Relaxed point defects in ZnIn2O4 (P4122)

Each is one defect in a periodic cell, named by the atoms that it adds and removes. Nearby atoms may have rearranged, and its site needn't be the most stable one. Unless it was free, the lattice is the bulk crystal's, which may come from another functional.

Zn in place of one O atom (In32O63Zn17, charge +4), loosely relaxed in r2SCAN:
112
Lattice="6.3045 6.3045 -8.8939 6.3045 -6.3045 -8.8939 -6.3045 6.3045 -8.8939" pbc="T T T"
Zn 4.811 6.316 -24.479
O 6.157 4.792 -24.312
O 4.443 6.453 -22.374
O 4.719 3.355 -22.299
Zn 6.321 4.762 -22.264
O 7.852 3.287 -22.197
O 6.333 4.762 -20.19
O 2.931 4.821 -20.102
O 3.021 7.896 -20.115
O 2.987 1.633 -19.971
In 7.778 3.158 -20.043
In 4.688 4.727 -18.935
Zn 6.205 1.5 -18
O 1.49 0.124 -17.891
O 7.741 2.946 -17.862
O 1.564 6.435 -17.879
In 3.085 1.528 -17.822
In 9.405 1.528 -17.806
O 1.524 3.054 -17.849
Zn 0.007 7.812 -17.767
In 3.169 7.836 -17.827
O 1.559 9.319 -17.822
O 4.754 2.985 -17.726
O 4.753 6.395 -17.733
O 4.751 0.144 -17.641
O 10.978 0.116 -17.64
O 7.694 0.175 -17.387
In 1.499 4.775 -16.667
In 1.492 11.058 -16.686
In 7.9 4.647 -16.634
O -0.131 1.57 -15.667
O -0.113 7.874 -15.676
O 3.313 7.859 -15.668
Zn 4.593 -0.117 -15.636
O 3.335 1.569 -15.641
O 9.413 1.63 -15.599
In -1.527 3.186 -15.572
In 4.656 3.27 -15.608
Zn 4.802 6.332 -15.584
In -1.537 9.463 -15.582
O 6.196 -1.492 -15.512
O 9.524 -1.541 -15.536
Zn 7.765 0.377 -15.466
O 6.184 4.705 -15.476
O 3.238 4.81 -15.532
Zn -1.488 6.315 -15.544
O -0.113 4.748 -15.388
In 1.56 1.58 -14.469
In 1.585 7.906 -14.525
O 4.741 -0.069 -13.593
O 7.78 0.025 -13.591
In 8.996 1.76 -13.503
O 4.73 3.285 -13.47
O 4.747 6.233 -13.491
O 4.713 -3.007 -13.43
In 3.123 -1.511 -13.364
Zn 6.23 -1.508 -13.367
In 9.399 -1.535 -13.361
O -1.801 3.1 -13.359
In 3.157 4.823 -13.357
Zn 6.28 4.846 -13.355
O -1.521 6.206 -13.429
O 7.798 -2.965 -13.312
O 1.533 3.309 -13.297
In -3.18 4.913 -13.287
Zn 0.041 4.872 -13.346
O 1.569 6.237 -13.316
O 1.496 -0.088 -13.247
O 7.831 3.419 -13.188
In 4.825 1.557 -12.294
In -1.618 7.908 -12.278
In 4.688 7.876 -12.246
In -1.287 1.516 -12.013
O 6.357 -1.483 -11.301
Zn 1.471 6.334 -11.311
O 3.006 -1.597 -11.204
In 1.619 3.136 -11.15
O 0.124 4.736 -11.225
O 2.964 4.826 -11.157
O 6.316 4.831 -11.227
In 7.747 -3.125 -11.132
Zn 1.59 -0.066 -11.101
O 3.113 1.529 -11.102
O -3.313 4.833 -11.117
O 0.079 7.807 -11.083
O 2.937 7.82 -11.055
O 6.318 -4.698 -10.981
Zn 7.727 -0.016 -10.999
O 6.452 1.559 -11.025
In 7.743 3.28 -11.03
O 0.301 1.484 -10.893
In 4.721 -1.581 -10.021
In -1.564 4.761 -10.013
In 4.69 4.762 -9.979
O 1.628 -0.024 -8.996
O 1.613 2.851 -9.022
Zn 6.248 -4.788 -8.891
In 3.225 1.406 -8.921
O -1.529 3.011 -8.888
O 4.675 -3.284 -8.829
O 4.835 0.043 -8.762
Zn 0.076 1.363 -8.847
O 4.74 3.014 -8.848
In 1.536 4.439 -7.856
O -0.075 1.568 -6.817
O 3.289 1.569 -6.727
In -1.528 3.132 -6.701
O 3.295 -1.545 -6.555
O -3.076 4.699 -6.647
In 1.562 1.581 -5.564
O 1.5 -0.025 -4.299
Zn 1.409 0.065 -2.217

In in place of one O atom (In33O63Zn16, charge +5), loosely relaxed in r2SCAN:
112
Lattice="6.3045 6.3045 -8.8939 6.3045 -6.3045 -8.8939 -6.3045 6.3045 -8.8939" pbc="T T T"
Zn 4.872 6.31 -24.451
O 6.148 4.774 -24.311
O 4.377 6.514 -22.42
O 4.705 3.372 -22.324
Zn 6.367 4.699 -22.276
O 7.884 3.27 -22.219
O 6.343 4.72 -20.217
In 7.795 3.124 -20.066
O 2.946 4.828 -20.067
O 3.035 7.931 -20.098
O 2.99 1.65 -19.961
In 4.719 4.73 -18.934
Zn 6.182 1.537 -18.051
O 1.489 0.138 -17.862
O 7.729 2.904 -17.877
O 1.576 6.448 -17.871
In 3.086 1.542 -17.817
In 9.427 1.537 -17.834
O 1.516 3.055 -17.823
Zn 0.014 7.817 -17.757
In 3.182 7.846 -17.829
O 1.552 9.322 -17.805
O 4.75 2.998 -17.72
O 4.759 6.393 -17.726
O 7.748 0.076 -17.587
O 10.974 0.12 -17.587
O 4.776 0.164 -17.628
In 1.507 4.787 -16.661
In 1.5 11.06 -16.678
In 7.899 4.596 -16.621
O -0.116 7.886 -15.673
O 3.329 7.871 -15.668
O 6.312 -1.427 -15.589
Zn 4.534 -0.087 -15.642
O -0.165 1.589 -15.647
O 3.323 1.585 -15.638
O 9.199 1.735 -15.596
In 4.648 3.283 -15.601
Zn 4.808 6.34 -15.579
O 9.381 -1.422 -15.53
In 7.691 0.266 -15.464
In -1.53 3.22 -15.549
O 6.189 4.703 -15.471
O 3.24 4.83 -15.517
Zn -1.476 6.328 -15.534
O -0.103 4.765 -15.374
In 1.551 1.576 -14.476
In 1.594 7.873 -14.53
O 4.795 -0.078 -13.625
O 4.752 -3 -13.461
In 8.98 1.806 -13.454
O 4.728 3.284 -13.464
O 4.754 6.233 -13.491
In 3.147 -1.517 -13.375
O 7.764 0.053 -13.403
O -1.816 3.126 -13.363
O -1.529 6.226 -13.432
O 7.797 -2.932 -13.289
Zn 6.217 -1.545 -13.286
In 9.415 -1.516 -13.305
O 1.51 -0.119 -13.29
O 1.534 3.306 -13.324
In 3.159 4.826 -13.339
In -3.194 4.948 -13.272
Zn 0.039 4.89 -13.334
Zn 6.28 4.855 -13.346
O 1.572 6.234 -13.277
O 7.817 3.46 -13.157
In 4.85 1.553 -12.303
In -1.626 7.924 -12.281
In 4.708 7.881 -12.257
In -1.295 1.539 -12.032
O 6.355 -1.485 -11.251
O 3.027 -1.631 -11.223
In 1.628 3.07 -11.211
O 0.121 4.686 -11.229
O 6.31 4.858 -11.206
Zn 1.47 6.291 -11.249
In 7.756 -3.112 -11.101
Zn 1.602 -0.113 -11.126
O 3.13 1.47 -11.13
O 2.956 4.781 -11.136
O -3.32 4.866 -11.099
O 0.078 7.795 -11.109
O 2.962 7.806 -11.069
O 6.312 -4.678 -10.959
Zn 7.723 -0.005 -10.981
O 6.449 1.58 -10.999
In 7.737 3.308 -11.006
O 0.306 1.414 -10.938
In 4.712 -1.583 -10.001
In -1.56 4.774 -10.016
In 4.688 4.78 -9.969
O 1.594 2.706 -9.104
O 1.645 -0.096 -9.018
Zn 6.252 -4.77 -8.871
Zn 0.088 1.283 -8.868
In 3.237 1.348 -8.942
O -1.522 3.029 -8.888
O 4.661 -3.277 -8.792
O 4.68 3.036 -8.832
O 4.858 0.036 -8.745
In 1.594 4.321 -8.045
O -0.061 1.584 -6.834
O 3.264 1.61 -6.742
In -1.501 3.144 -6.727
In 4.747 3.162 -6.697
O -3.046 4.699 -6.659
O 3.296 -1.521 -6.547
In 1.554 1.612 -5.554
O 1.49 0.01 -4.287
Zn 1.398 0.084 -2.205

In in place of one O atom (In33O63Zn16, charge +4, atomic moments summing to 0.7 μB), loosely relaxed in r2SCAN:
112
Lattice="6.3045 6.3045 -8.8939 6.3045 -6.3045 -8.8939 -6.3045 6.3045 -8.8939" pbc="T T T"
Zn 4.812 6.27 -24.492
O 6.195 4.774 -24.307
O 4.474 6.438 -22.362
O 4.738 3.342 -22.292
Zn 6.332 4.76 -22.259
O 7.87 3.282 -22.204
O 6.349 4.767 -20.185
In 7.785 3.152 -20.055
O 2.936 4.799 -20.115
O 3.061 7.877 -20.101
O 2.976 1.61 -19.993
In 4.69 4.733 -18.941
Zn 6.15 1.528 -18.069
O 1.479 0.105 -17.909
O 7.731 2.928 -17.872
O 1.49 3.041 -17.867
O 1.592 6.408 -17.875
In 3.056 1.536 -17.838
In 9.405 1.497 -17.825
O 4.718 2.989 -17.752
Zn 0.03 7.782 -17.768
In 3.19 7.823 -17.816
O 1.578 9.296 -17.829
O 4.723 0.147 -17.661
O 4.779 6.395 -17.73
O 10.981 0.092 -17.649
O 7.709 0.135 -17.543
In 1.527 4.746 -16.66
In 1.503 11.041 -16.704
In 7.902 4.633 -16.644
O -0.168 1.541 -15.674
O 3.267 1.578 -15.657
O -0.08 7.839 -15.672
O 3.339 7.858 -15.658
Zn 4.49 -0.081 -15.649
O 9.293 1.616 -15.61
In -1.538 3.166 -15.584
In 4.707 3.206 -15.605
Zn 4.812 6.309 -15.586
In -1.486 9.432 -15.572
O 9.619 -1.569 -15.522
O 6.236 -1.414 -15.532
In 7.197 0.759 -15.488
O 6.197 4.696 -15.476
O 3.271 4.763 -15.536
Zn -1.465 6.285 -15.546
O -0.098 4.71 -15.392
In 1.521 1.584 -14.465
In 1.615 7.886 -14.511
O 4.746 -0.065 -13.598
O 7.786 -0.003 -13.552
In 9.059 1.686 -13.487
O 4.745 3.263 -13.458
O 4.759 6.209 -13.497
O 4.732 -3 -13.444
In 9.409 -1.552 -13.374
In 3.129 -1.517 -13.361
Zn 6.235 -1.518 -13.352
O -1.784 3.065 -13.373
In 3.17 4.794 -13.364
Zn 6.296 4.814 -13.361
O -1.519 6.174 -13.437
O 7.8 -2.976 -13.332
O 1.531 3.295 -13.276
In -3.173 4.871 -13.297
Zn 0.053 4.858 -13.346
O 1.587 6.216 -13.303
O 1.506 -0.087 -13.239
O 7.857 3.348 -13.207
In 4.829 1.549 -12.268
In -1.627 7.882 -12.298
In 4.689 7.863 -12.273
In -1.247 1.511 -11.996
O 6.355 -1.504 -11.295
Zn 1.484 6.316 -11.279
In 7.744 -3.145 -11.15
O 3.017 -1.602 -11.203
O 0.127 4.724 -11.231
O 2.991 4.813 -11.161
O 6.338 4.793 -11.242
Zn 1.609 -0.067 -11.09
O 3.123 1.529 -11.079
In 1.634 3.146 -11.118
O -3.303 4.807 -11.129
O 0.08 7.805 -11.12
O 2.948 7.824 -11.074
O 6.317 -4.721 -11.004
Zn 7.744 -0.048 -10.994
O 6.472 1.528 -11.017
In 7.768 3.244 -11.042
O 0.329 1.489 -10.862
In 4.726 -1.596 -10.011
In 4.717 4.734 -9.988
In -1.553 4.756 -10.015
O 1.644 -0.021 -8.984
O 1.641 2.884 -8.978
Zn 6.237 -4.806 -8.912
In 3.238 1.41 -8.902
O -1.518 3.015 -8.877
O 4.66 -3.311 -8.831
O 4.844 0.03 -8.757
Zn 0.101 1.381 -8.825
O 4.775 2.995 -8.842
In 1.641 4.506 -7.823
O -0.068 1.569 -6.804
O 3.32 1.549 -6.712
In -1.498 3.146 -6.707
O -3.067 4.69 -6.651
O 3.303 -1.566 -6.567
In 1.581 1.559 -5.571
O 1.514 -0.06 -4.317
Zn 1.414 0.041 -2.236

In in place of one Zn atom (In33O64Zn15, charge +1), loosely relaxed in r2SCAN:
112
Lattice="6.3045 6.3045 -8.8939 6.3045 -6.3045 -8.8939 -6.3045 6.3045 -8.8939" pbc="T T T"
O 6.218 4.774 -24.356
Zn 4.781 6.286 -24.42
O 4.753 3.304 -22.296
O 4.761 6.224 -22.347
O 7.871 3.298 -22.185
In 3.16 4.809 -22.238
Zn 6.31 4.82 -22.238
In 4.73 7.877 -21.109
O 3.022 4.75 -20.071
O 6.396 4.757 -20.139
O 3.014 1.554 -19.963
In 7.807 3.153 -20.016
O 3.003 7.863 -19.956
O 6.393 1.548 -19.894
O 9.325 1.563 -19.937
In 4.747 4.74 -18.904
O 1.576 3.004 -17.854
O 1.548 6.385 -17.912
In 0.004 1.489 -17.789
In 3.217 1.5 -17.809
Zn 6.307 1.484 -17.788
In 9.396 1.5 -17.77
O 7.855 3.014 -17.844
In 3.157 7.801 -17.791
O 1.561 9.302 -17.846
O 4.775 0.072 -17.67
O 11.029 0.067 -17.674
O 4.759 3.015 -17.734
O 4.76 6.388 -17.669
In 7.867 4.74 -16.674
In 1.579 4.754 -16.664
In 1.591 10.994 -16.657
O 6.221 1.549 -15.683
O -0.079 7.853 -15.686
Zn 4.831 -0.002 -15.563
O -0.096 1.553 -15.649
O 3.289 1.564 -15.64
O 9.599 1.555 -15.616
In 4.808 3.155 -15.561
Zn -1.481 6.307 -15.567
Zn 4.825 6.305 -15.569
O 3.3 7.866 -15.621
In -1.498 9.454 -15.567
O 3.308 -1.556 -15.507
O 9.606 -1.558 -15.512
In -1.541 3.168 -15.523
O -0.089 4.737 -15.456
O 3.299 4.74 -15.51
O 6.222 -1.548 -15.442
O 6.218 4.759 -15.441
In 1.576 7.877 -14.456
In 1.601 1.573 -14.427
In 7.864 1.575 -14.438
O 4.759 -0.082 -13.461
O -1.542 6.219 -13.467
O 4.759 6.215 -13.462
O 4.754 -3.003 -13.396
O -1.566 3.301 -13.38
O 4.742 3.299 -13.393
O 7.876 -3.003 -13.304
In 3.16 -1.504 -13.34
Zn 6.308 -1.481 -13.346
O 1.556 3.303 -13.288
O 7.861 3.305 -13.282
Zn 0.002 4.824 -13.34
In 3.151 4.802 -13.344
Zn 6.305 4.821 -13.343
O 1.552 -0.091 -13.224
O 7.854 -0.086 -13.218
O 1.552 6.223 -13.224
In 4.707 7.877 -12.259
In 4.732 1.572 -12.228
In -1.555 7.879 -12.245
In 7.851 -3.137 -11.161
O 3.011 -1.564 -11.174
O 6.399 -1.567 -11.231
O -3.295 4.746 -11.172
O 3 4.748 -11.177
O 0.086 4.757 -11.244
O 6.396 4.774 -11.223
Zn 1.482 -0.001 -11.116
Zn 7.79 0.003 -11.118
O 3.007 1.562 -11.064
In 7.807 3.15 -11.117
In 1.498 3.152 -11.116
Zn 1.478 6.302 -11.121
O 6.405 -4.752 -11.035
O 0.087 1.546 -10.999
O 6.387 1.547 -10.999
In 4.731 -1.552 -10.021
In -1.564 4.722 -10.012
In 4.72 4.69 -10.029
O 1.548 0.083 -9.016
O -4.719 6.371 -9.01
O 1.533 6.376 -9.014
Zn 0.002 1.484 -8.896
In 3.151 1.496 -8.895
Zn 6.306 1.48 -8.896
O 1.564 3.005 -8.949
O 4.735 -3.302 -8.83
O 4.76 0.079 -8.774
O -1.559 3.005 -8.841
O 4.747 2.998 -8.839
In 1.569 4.723 -7.779
O -0.082 1.547 -6.792
O 3.306 1.559 -6.73
In -1.495 3.151 -6.674
O 3.288 -1.554 -6.614
In 1.579 1.572 -5.574
In 3.152 -1.496 -4.446
O 1.55 -0.081 -4.337
Zn 1.53 -0.02 -2.264
